Relaxed crystal structures

Sr2InIrO6 (C2/m), relaxed in r2SCAN:
{"group": "C2/m", "cell": {"a": 9.833, "b": 5.657, "c": 5.77, "beta": 125.07}, "sites": [["Sr", "4i", 0.2482, 0, 0.7411], ["In", "2a", 0, 0, 0], ["Ir", "2d", 0, 0.5, 0.5], ["O", "4i", 0.2594, 0, 0.1801], ["O", "8j", 0.0438, 0.2581, 0.3083]]}

SrMoO3 (Imma), relaxed in r2SCAN:
{"group": "Imma", "cell": {"a": 5.657, "b": 7.871, "c": 5.675}, "sites": [["Sr", "4e", 0, 0.25, 0.5022], ["Mo", "4a", 0, 0, 0], ["O", "4e", 0, 0.25, 0.0344], ["O", "8g", 0.25, -0.0184, 0.25]]}

SrCaMo2O6 (Pmc21), relaxed in r2SCAN:
{"group": "Pmc2_1", "cell": {"a": 7.776, "b": 5.576, "c": 5.658}, "sites": [["Sr", "2a", 0, 0.2425, 0], ["Ca", "2b", 0.5, 0.2608, 0.0734], ["Mo", "4c", 0.253, 0.2483, 0.53], ["O", "2a", 0, 0.303, 0.537], ["O", "2b", 0.5, 0.1782, 0.513], ["O", "4c", 0.2229, 0.0375, 0.244], ["O", "4c", 0.2913, 0.4605, 0.8185]]}

Ba2Sr2Ru2O9 (P321), relaxed in r2SCAN:
{"group": "P321", "cell": {"a": 5.809, "c": 7.451}, "sites": [["Sr", "1a", 0, 0, 0], ["Sr", "1b", 0, 0, 0.5], ["Ba", "2d", "1/3", "2/3", 0.8051], ["Ru", "2d", "1/3", "2/3", 0.345], ["O", "3f", 0.4668, 0, 0.5], ["O", "6g", 0.202, 0.3573, 0.205]]}

Ba2Sr2Os2O9 (P321), relaxed in r2SCAN:
{"group": "P321", "cell": {"a": 5.844, "c": 7.373}, "sites": [["Sr", "1a", 0, 0, 0], ["Sr", "1b", 0, 0, 0.5], ["Ba", "2d", "1/3", "2/3", 0.8191], ["Os", "2d", "1/3", "2/3", 0.349], ["O", "3f", 0.4662, 0, 0.5], ["O", "6g", 0.2057, 0.3586, 0.2032]]}

K2Sr2Ir2O9 (P321), relaxed in r2SCAN:
{"group": "P321", "cell": {"a": 5.714, "c": 7.577}, "sites": [["Sr", "1a", 0, 0, 0], ["Sr", "1b", 0, 0, 0.5], ["K", "2d", "1/3", "2/3", 0.8066], ["Ir", "2d", "1/3", "2/3", 0.3501], ["O", "3f", 0.474, 0, 0.5], ["O", "6g", 0.1948, 0.3536, 0.2164]]}

Rb2Sr2Ir2O9 (P-3m1), relaxed in r2SCAN:
{"group": "P-3m1", "cell": {"a": 5.769, "c": 7.529}, "sites": [["Rb", "2d", "1/3", "2/3", 0.3305], ["Sr", "1a", 0, 0, 0], ["Sr", "1b", 0, 0, 0.5], ["Ir", "2d", "1/3", "2/3", 0.8516], ["O", "3e", 0.5, 0, 0], ["O", "6i", 0.1777, 0.8223, 0.7161]]}

K2Sr2Ir2O9 (P-3m1), relaxed in r2SCAN:
{"group": "P-3m1", "cell": {"a": 5.709, "c": 7.597}, "sites": [["K", "2d", "1/3", "2/3", 0.3058], ["Sr", "1a", 0, 0, 0], ["Sr", "1b", 0, 0, 0.5], ["Ir", "2d", "1/3", "2/3", 0.8501], ["O", "3e", 0.5, 0, 0], ["O", "6i", 0.1765, 0.8235, 0.7165]]}

Sr2ScIrO6 (P21/c), relaxed in r2SCAN:
{"group": "P2_1/n", "cell": {"a": 5.661, "b": 5.633, "c": 7.971, "beta": 89.9}, "sites": [["Sr", "4e", 0.9974, 0.0147, 0.2494], ["Sc", "2b", 0.5, 0, 0], ["Ir", "2c", 0, 0.5, 0], ["O", "4e", 0.0491, 0.496, 0.2428], ["O", "4e", 0.7368, 0.2773, 0.0253], ["O", "4e", 0.2219, 0.2359, 0.9744]]}

Rb2Sr2Ir2O9 (P-6m2), relaxed in r2SCAN:
{"group": "P-6m2", "cell": {"a": 5.873, "c": 8.048}, "sites": [["Sr", "1c", "1/3", "2/3", 0], ["Sr", "1d", "1/3", "2/3", 0.5], ["Rb", "2i", "2/3", "1/3", 0.2441], ["Ir", "2g", 0, 0, 0.3242], ["O", "3k", 0.8569, 0.1431, 0.5], ["O", "6n", 0.1604, 0.8396, 0.2142]]}

Rb2Sr2Ir2O9 (P3), relaxed in r2SCAN:
{"group": "P3", "cell": {"a": 5.916, "c": 7.996}, "sites": [["Sr", "1b", "1/3", "2/3", 0], ["Rb", "1b", "1/3", "2/3", 0.5084], ["Sr", "1c", "2/3", "1/3", 0.3057], ["Rb", "1c", "2/3", "1/3", 0.7683], ["Ir", "1a", 0, 0, 0.3157], ["Ir", "1a", 0, 0, 0.6752], ["O", "3d", 0.8881, 0.1694, 0.4924], ["O", "3d", 0.2365, 0.3005, 0.1968], ["O", "3d", 0.1711, 0.3085, 0.7924]]}
